Relaxed structures from a DFT study of an adlayer of CH3C on Si-terminated Mo3Si(110)

They can include metastable forms and reference structures, such as a clean host or a free molecule. Learned potentials proposed many of the starting structures, and made any amorphous part.

A slab (C26H39Mo48Si24), relaxed in rev-vdW-DF2 with the first 32 atoms held:
137
Lattice="11.9807 0 0 -3.9936 11.2955 0 0 0 25" pbc="T T F"
Si 5.99 0 6
Si 9.984 1.412 6
Si 1.997 2.824 6
Si 5.99 4.236 6
Si -1.997 5.648 6
Si 1.997 7.06 6
Si 5.99 8.472 6
Si -1.997 9.884 6
Mo 0.499 0.706 6.865
Mo 3.494 0.706 6.865
Mo -0.499 3.53 6.865
Mo 8.486 3.53 6.865
Mo 4.493 6.354 6.865
Mo 7.488 6.354 6.865
Mo 0.499 9.178 6.865
Mo 3.494 9.178 6.865
Mo 7.987 0.706 7.729
Mo 5.99 2.118 7.729
Mo 3.994 3.53 7.729
Mo 1.997 4.942 7.729
Mo 0 6.354 7.729
Mo -1.997 7.766 7.729
Mo 7.987 9.178 7.729
Mo 5.99 10.589 7.729
Mo 1.498 2.118 8.594
Mo 10.483 2.118 8.594
Mo 6.489 4.942 8.594
Mo 9.485 4.942 8.594
Mo 2.496 7.766 8.594
Mo 5.491 7.766 8.594
Mo -1.498 10.589 8.594
Mo 1.498 10.589 8.594
Si 0 0.017 9.424
Si 0.001 4.242 9.425
Si 7.979 7.011 9.447
Si 3.987 1.405 9.457
Si 7.973 2.85 9.479
Si 4.006 5.641 9.46
Si 0.029 8.471 9.493
Si 3.949 9.881 9.49
Mo 9.41 0.694 10.326
Mo 6.504 0.764 10.333
Mo 2.508 3.598 10.274
Mo -2.551 9.126 10.264
Mo 6.53 9.238 10.286
Mo 5.427 3.459 10.361
Mo 1.485 6.327 10.369
Mo -1.471 6.356 10.356
Mo 0.035 2.12 11.084
Mo 6.024 6.342 11.14
Mo 4.061 7.736 11.097
Mo 2.009 0.681 11.179
Mo 10.031 3.516 11.185
Mo 0.014 10.568 11.176
Mo 8.002 4.833 11.285
Mo 2.065 9.133 11.38
Mo 0.452 4.909 12.15
Mo 8.452 7.624 12.065
Mo 7.485 10.738 12.095
Mo 4.355 2.072 12.246
Mo 7.506 2.133 12.296
Mo 3.588 4.97 12.294
Mo -0.451 7.723 12.259
Mo 4.531 10.608 12.303
Si 1.937 2.826 12.627
Si 6.014 8.568 12.64
Si -2.062 9.746 12.628
Si 5.975 0.075 12.729
Si 10.055 1.484 12.689
Si 5.895 4.314 12.764
Si 2.043 7.013 12.838
Si 9.914 5.666 12.85
C -0.237 9.633 13.131
C -1.197 4.079 13.201
C 6.796 7.004 13.189
C -2.821 11.292 13.235
C 7.59 4 13.337
C 2.848 9.852 13.318
C 5.742 1.591 13.747
C 3.337 3.253 13.741
C 0.5 6.41 13.697
C -2.207 7.32 13.708
C 6.19 10.116 13.67
C 8.639 1.102 13.779
C 3.386 6.198 13.84
C -0.791 3.492 14.539
C 1.402 0.56 14.605
H 10.998 2.403 14.601
C 6.643 6.648 14.642
C 0.044 9.911 14.588
H 0.29 3.608 14.727
C 8.151 4.129 14.728
C 2.977 9.372 14.734
H 0.72 10.759 14.746
H 2.462 0.797 14.777
H 0.828 1.483 14.78
H 6.071 5.723 14.804
H 8.87 3.341 14.935
H 8.673 5.081 14.915
H 2.34 8.508 14.971
H 4.015 9.088 14.951
H 7.605 6.531 15.141
H 0.483 9.043 15.095
C 6.524 10.083 15.131
H -0.876 10.155 15.138
C 5.645 1.625 15.242
C 3.213 3.383 15.229
C 0.349 6.229 15.174
H 6.117 7.441 15.191
C -2.289 7.712 15.165
C 8.645 1.049 15.288
C 3.688 6.404 15.278
H 8.957 8.517 15.317
H 7.311 9.332 15.307
H -1.307 3.956 15.392
H -2.903 11.139 15.386
H 2.464 4.144 15.493
H 7.363 4.063 15.497
H -0.667 5.92 15.453
H 4.231 7.338 15.46
H 2.71 10.158 15.459
H 6.928 11.038 15.492
H 4.613 1.452 15.572
H 1.023 5.447 15.56
H -1.336 8.077 15.562
H 8.315 0.08 15.68
H 6.257 0.856 15.73
H 9.643 1.234 15.714
H 7.991 1.805 15.728
H 2.896 2.447 15.715
H 5.955 2.596 15.664
H 4.154 3.687 15.708
H 4.303 5.598 15.696
H 0.568 7.15 15.744
H 9.391 6.88 15.826
H 5.677 9.817 15.787
H 2.767 6.477 15.88

A slab (C26H39Mo48Si24), relaxed in rev-vdW-DF2 with the first 32 atoms held:
137
Lattice="11.9807 0 0 -3.9936 11.2955 0 0 0 25" pbc="T T F"
Si 5.99 0 6
Si 9.984 1.412 6
Si 1.997 2.824 6
Si 5.99 4.236 6
Si -1.997 5.648 6
Si 1.997 7.06 6
Si 5.99 8.472 6
Si -1.997 9.884 6
Mo 0.499 0.706 6.865
Mo 3.494 0.706 6.865
Mo -0.499 3.53 6.865
Mo 8.486 3.53 6.865
Mo 4.493 6.354 6.865
Mo 7.488 6.354 6.865
Mo 0.499 9.178 6.865
Mo 3.494 9.178 6.865
Mo 7.987 0.706 7.729
Mo 5.99 2.118 7.729
Mo 3.994 3.53 7.729
Mo 1.997 4.942 7.729
Mo 0 6.354 7.729
Mo -1.997 7.766 7.729
Mo 7.987 9.178 7.729
Mo 5.99 10.589 7.729
Mo 1.498 2.118 8.594
Mo 10.483 2.118 8.594
Mo 6.489 4.942 8.594
Mo 9.485 4.942 8.594
Mo 2.496 7.766 8.594
Mo 5.491 7.766 8.594
Mo -1.498 10.589 8.594
Mo 1.498 10.589 8.594
Si 0.022 0.011 9.432
Si 7.969 2.825 9.415
Si 0.004 4.212 9.424
Si 4.011 5.641 9.449
Si 3.982 1.431 9.476
Si 7.959 7.052 9.47
Si 0.041 8.489 9.458
Si 3.979 9.871 9.497
Mo 6.458 0.727 10.349
Mo 9.467 0.675 10.348
Mo 5.467 3.459 10.345
Mo 1.441 6.309 10.302
Mo -1.483 6.434 10.29
Mo -2.541 9.134 10.295
Mo 6.539 9.263 10.334
Mo 2.568 3.607 10.354
Mo 9.991 3.484 11.091
Mo -0.018 10.552 11.105
Mo 2.035 0.738 11.192
Mo 0.037 2.071 11.156
Mo 7.986 4.893 11.195
Mo 6.004 6.368 11.188
Mo 3.952 7.721 11.201
Mo 1.962 9.149 11.444
Mo 0.239 4.835 12.015
Mo 7.617 2.14 12.087
Mo 3.651 5.048 12.204
Mo -0.544 7.829 12.157
Mo 4.402 10.621 12.237
Mo 7.587 10.637 12.205
Mo 8.543 7.751 12.3
Mo 4.346 2.001 12.44
Si 9.875 5.618 12.601
Si 5.956 8.549 12.623
Si 5.979 4.134 12.722
Si -1.931 9.948 12.659
Si 6.014 0.057 12.838
Si 10.047 1.416 12.762
Si 2 3.273 12.793
Si 1.879 6.722 12.767
C -0.747 2.952 12.955
C 4.137 8.729 13.139
C 7.737 3.906 13.216
C 6.75 7.031 13.241
C 2.31 1.577 13.27
C 1.14 8.277 13.338
C 7.7 0.854 13.658
C 4.497 3.832 13.747
C 1.804 4.994 13.665
C -1.738 6.99 13.745
C 8.635 9.455 13.728
C 6.238 11.136 13.724
C 4.835 0.885 14.007
H 0.73 0.816 14.503
C -0.56 3.113 14.468
C 1.818 0.984 14.555
C 8.324 4.074 14.592
C 6.364 6.513 14.595
C 3.838 8.511 14.604
H 0.492 2.973 14.742
H 9.164 3.393 14.749
H 5.271 6.505 14.72
C 0.878 8.851 14.699
H 2.26 0.002 14.763
H -0.841 4.116 14.82
H 8.668 5.095 14.809
H 6.683 5.485 14.779
H 3.194 7.639 14.797
H -0.149 9.252 14.76
H 3.353 9.391 15.049
H 1.55 9.68 14.95
C 7.685 1.103 15.136
H 10.857 2.379 15.071
C 4.426 3.844 15.245
C 1.682 5.21 15.176
C -1.668 6.832 15.244
H 4.758 8.361 15.182
C -3.233 9.397 15.229
C 6.125 10.733 15.163
H 6.474 9.705 15.305
H 2.017 1.622 15.435
H 6.934 1.872 15.365
H 7.587 3.829 15.376
H 0.785 5.802 15.409
H 6.793 7.127 15.41
C 4.58 0.638 15.451
H 8.648 1.493 15.495
H -1.224 5.862 15.52
H 0.984 8.098 15.498
H -2.203 9.175 15.539
H 3.512 3.362 15.624
H 2.543 5.767 15.576
H 5.108 10.754 15.555
H -0.043 11.045 15.604
H 7.445 0.214 15.743
H 5.278 3.298 15.685
H 4.447 4.862 15.664
H 9.314 6.849 15.709
H -1.064 7.6 15.745
H 8.112 8.623 15.685
H -3.489 10.349 15.71
H 10.728 0.083 15.823
H 1.615 4.282 15.762
H 4.064 1.473 15.937
H 5.5 0.438 16.017

A slab (C28H42Mo48Si24), relaxed in rev-vdW-DF2 with the first 32 atoms held:
142
Lattice="11.9807 0 0 -3.9936 11.2955 0 0 0 25" pbc="T T F"
Si 5.99 0 6
Si 9.984 1.412 6
Si 1.997 2.824 6
Si 5.99 4.236 6
Si -1.997 5.648 6
Si 1.997 7.06 6
Si 5.99 8.472 6
Si -1.997 9.884 6
Mo 0.499 0.706 6.865
Mo 3.494 0.706 6.865
Mo -0.499 3.53 6.865
Mo 8.486 3.53 6.865
Mo 4.493 6.354 6.865
Mo 7.488 6.354 6.865
Mo 0.499 9.178 6.865
Mo 3.494 9.178 6.865
Mo 7.987 0.706 7.729
Mo 5.99 2.118 7.729
Mo 3.994 3.53 7.729
Mo 1.997 4.942 7.729
Mo 0 6.354 7.729
Mo -1.997 7.766 7.729
Mo 7.987 9.178 7.729
Mo 5.99 10.589 7.729
Mo 1.498 2.118 8.594
Mo 10.483 2.118 8.594
Mo 6.489 4.942 8.594
Mo 9.485 4.942 8.594
Mo 2.496 7.766 8.594
Mo 5.491 7.766 8.594
Mo -1.498 10.589 8.594
Mo 1.498 10.589 8.594
Si 0.028 0.006 9.455
Si 3.991 1.394 9.468
Si 7.999 2.845 9.489
Si -0.034 4.212 9.454
Si 4.021 5.653 9.455
Si 7.984 7.042 9.468
Si 0.012 8.493 9.489
Si 3.96 9.86 9.454
Mo 6.524 0.73 10.331
Mo 9.475 0.654 10.268
Mo 2.565 3.547 10.301
Mo 5.488 3.466 10.342
Mo 1.488 6.302 10.268
Mo -1.463 6.378 10.331
Mo -2.499 9.113 10.342
Mo 6.558 9.195 10.301
Mo 1.915 0.743 11.173
Mo -0.088 2.15 11.173
Mo 7.957 5.05 11.219
Mo 5.909 6.391 11.173
Mo 3.905 7.797 11.173
Mo -0.03 10.698 11.219
Mo 9.855 3.51 11.261
Mo 1.868 9.157 11.261
Mo 0.43 4.885 12.042
Mo 4.423 10.533 12.042
Mo 3.498 4.971 12.143
Mo 7.492 10.619 12.143
Mo 7.511 2.085 12.252
Mo 4.497 2.165 12.296
Mo -0.476 7.733 12.252
Mo 8.49 7.813 12.296
Si 1.981 2.811 12.669
Si 6.094 4.234 12.72
Si 5.975 8.459 12.669
Si -1.893 9.881 12.72
Si 9.993 1.237 12.76
Si -1.941 5.599 12.784
Si 2.006 6.884 12.76
Si 2.053 11.247 12.784
C 1.167 0.122 13.14
C 5.161 5.769 13.14
C 4.295 0.288 13.245
C 0.244 3.123 13.162
C 8.289 5.936 13.245
C 4.237 8.771 13.162
C 9.202 2.803 13.298
C 1.215 8.45 13.298
C 7.59 0.368 13.684
C 3.351 3.426 13.698
C -0.397 6.016 13.684
C 7.344 9.074 13.698
C 6.038 2.741 13.76
C -1.949 8.389 13.76
C 0.942 0.464 14.587
C -0.175 3.061 14.595
C 4.935 6.111 14.587
C 3.818 8.708 14.595
C 3.822 0.286 14.674
C 9.047 3.329 14.698
C 7.816 5.934 14.674
C 1.06 8.977 14.699
H -0.129 0.511 14.826
H 9.511 4.31 14.842
H 3.865 6.159 14.826
H 1.524 9.958 14.842
H 3.237 1.178 14.893
H 1.401 1.404 14.899
H -0.741 2.161 14.854
H -0.785 3.911 14.862
H 7.209 5.065 14.949
H 7.23 6.826 14.893
H 5.395 7.052 14.899
H 3.252 7.809 14.854
H 3.209 9.559 14.862
H -0.778 10.713 14.949
H 8.003 3.439 14.972
H 0.016 9.086 14.972
C 8.009 0.313 15.131
C 0.022 5.96 15.131
C 3.149 3.685 15.168
H 5.353 5.342 15.246
C 7.142 9.333 15.168
H -2.634 10.99 15.246
C 5.967 2.641 15.261
H 0.69 3.089 15.272
H 2.36 4.439 15.309
H 0.8 5.209 15.298
C -2.02 8.288 15.261
H 4.684 8.737 15.272
H 6.353 10.088 15.309
H 4.793 10.857 15.299
H 4.669 0.291 15.376
H 8.662 5.939 15.376
H 8.437 1.26 15.472
H 9.507 2.684 15.459
H 0.45 6.907 15.472
H 1.52 8.332 15.459
H 5.031 2.198 15.608
H 9.024 7.845 15.608
H 6.771 2.046 15.695
H 2.843 2.787 15.736
H 4.026 4.078 15.684
H -1.216 7.693 15.695
H 6.836 8.435 15.736
H 8.02 9.726 15.684
H 7.184 0.068 15.825
H 6.036 3.627 15.756
H -0.803 5.715 15.824
H -1.951 9.274 15.756

A slab (C28H42Mo48Si24), relaxed in rev-vdW-DF2 with the first 32 atoms held:
142
Lattice="11.9807 0 0 -3.9936 11.2955 0 0 0 25" pbc="T T F"
Si 5.99 0 6
Si 9.984 1.412 6
Si 1.997 2.824 6
Si 5.99 4.236 6
Si -1.997 5.648 6
Si 1.997 7.06 6
Si 5.99 8.472 6
Si -1.997 9.884 6
Mo 0.499 0.706 6.865
Mo 3.494 0.706 6.865
Mo -0.499 3.53 6.865
Mo 8.486 3.53 6.865
Mo 4.493 6.354 6.865
Mo 7.488 6.354 6.865
Mo 0.499 9.178 6.865
Mo 3.494 9.178 6.865
Mo 7.987 0.706 7.729
Mo 5.99 2.118 7.729
Mo 3.994 3.53 7.729
Mo 1.997 4.942 7.729
Mo 0 6.354 7.729
Mo -1.997 7.766 7.729
Mo 7.987 9.178 7.729
Mo 5.99 10.589 7.729
Mo 1.498 2.118 8.594
Mo 10.483 2.118 8.594
Mo 6.489 4.942 8.594
Mo 9.485 4.942 8.594
Mo 2.496 7.766 8.594
Mo 5.491 7.766 8.594
Mo -1.498 10.589 8.594
Mo 1.498 10.589 8.594
Si 11.967 0.018 9.435
Si 4.002 1.398 9.449
Si 3.98 5.666 9.435
Si 7.995 7.046 9.449
Si 8.006 2.817 9.482
Si -0.02 4.219 9.491
Si 0.019 8.465 9.482
Si 3.973 9.866 9.491
Mo 9.449 0.634 10.342
Mo 5.514 3.458 10.289
Mo 2.572 3.597 10.312
Mo 1.462 6.282 10.342
Mo -2.473 9.106 10.289
Mo 6.565 9.245 10.312
Mo 6.544 0.715 10.364
Mo -1.444 6.363 10.364
Mo 1.89 0.732 11.06
Mo 5.884 6.379 11.06
Mo -0.029 2.186 11.2
Mo 9.854 3.534 11.212
Mo 7.898 5.008 11.17
Mo 3.964 7.833 11.2
Mo 1.866 9.182 11.212
Mo -0.089 10.656 11.17
Mo 4.464 2.103 12.182
Mo 3.513 4.944 12.25
Mo 8.457 7.75 12.182
Mo 7.506 10.591 12.249
Mo 7.436 2.143 12.347
Mo -0.551 7.791 12.347
Mo 0.473 4.928 12.362
Mo 4.467 10.576 12.362
Si 2.076 2.8 12.62
Si 6.069 8.448 12.62
Si 10.009 1.403 12.692
Si 5.925 4.344 12.679
Si 2.022 7.051 12.692
Si -2.062 9.992 12.679
Si 9.9 5.603 12.752
Si 1.913 11.25 12.752
C 4.134 0.302 13.192
C 8.127 5.95 13.192
C 9.147 2.942 13.26
C 0.375 3.007 13.274
C 1.16 8.59 13.26
C 4.369 8.655 13.274
C 3.538 3.278 13.695
C 7.532 8.925 13.695
C 7.345 0.35 13.803
C 6.2 2.917 13.793
C 2.096 5.578 13.76
C -0.642 5.998 13.803
C -1.787 8.565 13.793
C 6.089 11.226 13.76
C 3.44 0.252 14.524
C 7.434 5.9 14.524
H 2.591 0.946 14.556
C 0.185 2.39 14.634
H 6.584 6.594 14.556
C 4.179 8.037 14.634
H 0.762 1.454 14.749
C 9.345 3.454 14.652
H 4.755 7.102 14.748
C 1.358 9.101 14.652
H 11.135 2.109 14.839
H 10.343 3.859 14.806
H 7.035 4.921 14.796
H 3.148 7.757 14.839
H 2.356 9.506 14.807
H -0.951 10.569 14.797
H 8.639 4.229 14.933
H 0.652 9.877 14.934
C 3.418 3.185 15.188
C 7.411 8.832 15.188
C 10.176 0.043 15.257
C 7.286 0.246 15.309
H 4.124 0.533 15.343
C 6.202 2.946 15.292
C 2.19 5.691 15.257
C -0.701 5.894 15.309
H 8.117 6.181 15.343
C -1.785 8.594 15.292
H 9.21 2.651 15.399
H 1.223 8.299 15.399
H 0.477 3.073 15.451
H 2.371 3.127 15.504
H 4.471 8.72 15.451
H 6.364 8.775 15.504
H 11.22 0.093 15.595
H 9.706 0.966 15.618
H 3.893 2.295 15.595
H 3.234 5.741 15.595
H 1.719 6.613 15.618
H 7.887 7.943 15.595
H 6.251 0.242 15.684
H 5.697 2.091 15.747
H 7.232 2.919 15.666
H 5.741 3.849 15.715
H 3.858 4.037 15.707
H -0.25 4.957 15.662
H -1.736 5.89 15.684
H -2.29 7.738 15.747
H -0.755 8.566 15.665
H -2.246 9.496 15.715
H 7.851 9.685 15.708
H 3.743 10.605 15.662
H 7.802 1.055 15.834
H 1.706 4.879 15.808
H -0.185 6.703 15.834
H 5.699 10.527 15.808

A slab (C28H42Mo48Si24), relaxed in rev-vdW-DF2 with the first 32 atoms held:
142
Lattice="11.9807 0 0 -3.9936 11.2955 0 0 0 25" pbc="T T F"
Si 5.99 0 6
Si 9.984 1.412 6
Si 1.997 2.824 6
Si 5.99 4.236 6
Si -1.997 5.648 6
Si 1.997 7.06 6
Si 5.99 8.472 6
Si -1.997 9.884 6
Mo 0.499 0.706 6.865
Mo 3.494 0.706 6.865
Mo -0.499 3.53 6.865
Mo 8.486 3.53 6.865
Mo 4.493 6.354 6.865
Mo 7.488 6.354 6.865
Mo 0.499 9.178 6.865
Mo 3.494 9.178 6.865
Mo 7.987 0.706 7.729
Mo 5.99 2.118 7.729
Mo 3.994 3.53 7.729
Mo 1.997 4.942 7.729
Mo 0 6.354 7.729
Mo -1.997 7.766 7.729
Mo 7.987 9.178 7.729
Mo 5.99 10.589 7.729
Mo 1.498 2.118 8.594
Mo 10.483 2.118 8.594
Mo 6.489 4.942 8.594
Mo 9.485 4.942 8.594
Mo 2.496 7.766 8.594
Mo 5.491 7.766 8.594
Mo -1.498 10.589 8.594
Mo 1.498 10.589 8.594
Si -0.021 4.242 9.43
Si 3.989 5.642 9.446
Si 3.972 9.89 9.43
Si 7.983 11.29 9.446
Si 3.993 1.399 9.458
Si 8.001 2.843 9.486
Si 7.987 7.047 9.458
Si 0.014 8.491 9.486
Mo 9.426 0.619 10.333
Mo 5.488 3.454 10.307
Mo 1.439 6.267 10.333
Mo -2.499 9.102 10.307
Mo 6.536 0.76 10.353
Mo 2.557 3.569 10.355
Mo -1.451 6.408 10.353
Mo 6.551 9.216 10.355
Mo 1.921 0.726 11.107
Mo -0.064 2.21 11.096
Mo 5.914 6.374 11.107
Mo 3.93 7.857 11.096
Mo 9.926 3.549 11.205
Mo 7.94 5.059 11.211
Mo 1.939 9.196 11.205
Mo -0.047 10.707 11.211
Mo 3.601 5.008 12.215
Mo 7.595 10.656 12.215
Mo 4.437 2.143 12.294
Mo 0.519 4.958 12.282
Mo 8.431 7.791 12.293
Mo 4.513 10.606 12.283
Mo 7.466 2.159 12.375
Mo -0.521 7.807 12.375
Si 10.009 1.373 12.642
Si 2.022 7.02 12.642
Si 1.901 2.819 12.679
Si 6.018 4.289 12.652
Si 9.979 5.633 12.716
Si 5.894 8.467 12.679
Si -1.969 9.937 12.652
Si 1.992 11.28 12.716
C 0.762 1.235 12.901
C 4.755 6.883 12.902
C 4.246 0.308 13.255
C 9.236 2.924 13.263
C 8.239 5.957 13.255
C 1.25 8.572 13.263
C 2.064 5.506 13.701
C 6.057 11.155 13.701
C 7.395 0.434 13.778
C 6.114 2.9 13.816
C 3.352 3.138 13.759
C -0.592 6.082 13.778
C -1.872 8.548 13.816
C 7.346 8.787 13.758
C 0.64 1.204 14.421
C 4.633 6.853 14.421
C 3.705 0.005 14.613
C 9.696 3.332 14.635
C 7.698 5.655 14.613
C 1.712 8.979 14.635
H -0.327 1.605 14.735
H 3.665 7.251 14.735
H 0.715 0.178 14.815
H 2.711 0.429 14.767
H 10.785 3.218 14.756
H 7.629 4.587 14.808
H 4.71 5.827 14.816
H 6.704 6.081 14.766
H 2.802 8.868 14.752
H -0.355 10.233 14.806
H 1.395 1.802 14.946
H 9.499 4.378 14.868
H 5.386 7.453 14.947
H 1.513 10.024 14.87
C 2.075 5.602 15.204
C 6.068 11.252 15.205
C 7.281 0.296 15.276
C 6.172 2.978 15.318
C 3.304 3.098 15.259
C -0.706 5.944 15.276
C -1.814 8.626 15.319
C 7.298 8.748 15.258
H 4.347 0.423 15.409
H 9.201 2.749 15.432
H 8.34 6.072 15.409
H 1.221 8.393 15.432
H 9.732 0.945 15.542
H 1.745 6.59 15.543
H 6.24 0.418 15.605
H 3.669 2.138 15.634
H -0.407 4.944 15.618
H 3.067 5.465 15.639
H -1.747 6.066 15.605
H 7.663 7.788 15.634
H 3.587 10.593 15.618
H 7.06 11.115 15.64
H 7.207 2.873 15.672
H 2.294 3.221 15.667
H 3.918 3.865 15.74
H 5.816 3.944 15.705
H 1.425 4.87 15.688
H -0.779 8.52 15.672
H 6.288 8.871 15.666
H 7.912 9.515 15.739
H -2.17 9.592 15.706
H 5.418 10.52 15.689
H 5.594 2.203 15.83
H -2.393 7.851 15.83
H 7.864 1.022 15.851
H -0.123 6.67 15.851

A slab (C28H42Mo48Si24), relaxed in rev-vdW-DF2 with the first 32 atoms held:
142
Lattice="11.9807 0 0 -3.9936 11.2955 0 0 0 25" pbc="T T F"
Si 5.99 0 6
Si 9.984 1.412 6
Si 1.997 2.824 6
Si 5.99 4.236 6
Si -1.997 5.648 6
Si 1.997 7.06 6
Si 5.99 8.472 6
Si -1.997 9.884 6
Mo 0.499 0.706 6.865
Mo 3.494 0.706 6.865
Mo -0.499 3.53 6.865
Mo 8.486 3.53 6.865
Mo 4.493 6.354 6.865
Mo 7.488 6.354 6.865
Mo 0.499 9.178 6.865
Mo 3.494 9.178 6.865
Mo 7.987 0.706 7.729
Mo 5.99 2.118 7.729
Mo 3.994 3.53 7.729
Mo 1.997 4.942 7.729
Mo 0 6.354 7.729
Mo -1.997 7.766 7.729
Mo 7.987 9.178 7.729
Mo 5.99 10.589 7.729
Mo 1.498 2.118 8.594
Mo 10.483 2.118 8.594
Mo 6.489 4.942 8.594
Mo 9.485 4.942 8.594
Mo 2.496 7.766 8.594
Mo 5.491 7.766 8.594
Mo -1.498 10.589 8.594
Mo 1.498 10.589 8.594
Si 3.976 1.421 9.427
Si 7.987 2.826 9.438
Si 7.961 7.062 9.438
Si 0.02 0.022 9.488
Si 0.016 4.231 9.466
Si 3.998 5.671 9.49
Si 0.013 8.46 9.455
Si 3.993 9.859 9.47
Mo 9.493 0.62 10.304
Mo 6.572 0.755 10.317
Mo 5.428 3.445 10.329
Mo 2.54 3.589 10.349
Mo -1.442 6.343 10.327
Mo -2.534 9.087 10.313
Mo 6.548 9.231 10.348
Mo 1.496 6.309 10.367
Mo 9.911 3.534 11.105
Mo 7.913 5.012 11.103
Mo -0.045 10.694 11.058
Mo 1.938 0.718 11.21
Mo -0.036 2.24 11.215
Mo 5.925 6.361 11.198
Mo 3.936 7.875 11.21
Mo 1.907 9.253 11.174
Mo 7.583 2.151 12.214
Mo -0.482 7.823 12.178
Mo 4.498 2.103 12.262
Mo 8.509 7.775 12.268
Mo 4.431 10.592 12.275
Mo 0.463 5.001 12.364
Mo 3.473 4.984 12.371
Mo 7.497 10.623 12.375
Si 10.012 1.445 12.646
Si 5.998 4.174 12.641
Si -1.93 9.834 12.623
Si 5.907 0.045 12.679
Si 2.004 2.807 12.705
Si 9.858 5.628 12.684
Si 6 8.453 12.701
Si 2.013 7.174 12.76
C 8.757 4.021 12.896
C 1.09 8.728 13.203
C 1.284 0.065 13.28
C 0.267 3.125 13.262
C 5.248 5.736 13.261
C 4.261 8.756 13.257
C 7.388 0.329 13.746
C 6.062 2.675 13.699
C -1.923 8.278 13.694
C 10.172 0.071 13.819
C 3.419 3.25 13.763
C 2.092 5.685 13.816
C -0.702 5.885 13.805
C 7.409 8.88 13.771
C 8.646 3.945 14.414
C 0.911 9.432 14.521
H -0.037 9.984 14.549
C 1.781 0.476 14.639
C -0.247 2.78 14.62
C 5.752 6.115 14.627
H 7.69 4.354 14.749
H 6.836 5.942 14.73
C 3.835 8.439 14.655
H 2.867 0.305 14.75
H 1.636 1.535 14.849
H -0.248 1.708 14.801
H 8.702 2.905 14.776
H 10.715 3.138 14.782
H 3.729 7.369 14.828
H 1.691 10.159 14.763
H 9.419 4.508 14.946
H 5.622 7.169 14.861
H 2.898 8.906 14.941
C 7.371 0.267 15.248
C 6.065 2.729 15.203
C -1.846 8.452 15.185
C 10.232 0.122 15.32
C 3.299 3.14 15.262
C 2.152 5.799 15.322
C -0.769 5.876 15.303
C 7.351 8.729 15.268
H 0.373 3.23 15.417
H 5.236 5.56 15.431
H 0.9 8.718 15.362
H 4.574 8.802 15.391
H -2.112 9.471 15.489
H -2.727 11.234 15.456
H 3.594 2.149 15.628
H 7.055 2.599 15.642
H 2.258 3.276 15.579
H 5.719 3.704 15.562
H 7.658 7.721 15.581
H -0.842 8.285 15.57
H 6.328 8.852 15.647
H 3.778 10.608 15.598
H 11.268 0.001 15.667
H 6.364 0.353 15.675
H 7.974 1.042 15.73
H 9.882 1.081 15.727
H 5.422 1.975 15.662
H -0.44 4.906 15.691
H 3.182 5.698 15.692
H -1.779 6.042 15.699
H 1.799 6.78 15.676
H -2.504 7.779 15.735
H 3.879 3.879 15.822
H -0.124 6.622 15.775
H 7.962 9.445 15.825
H 5.658 10.635 15.816
H 1.558 5.047 15.851
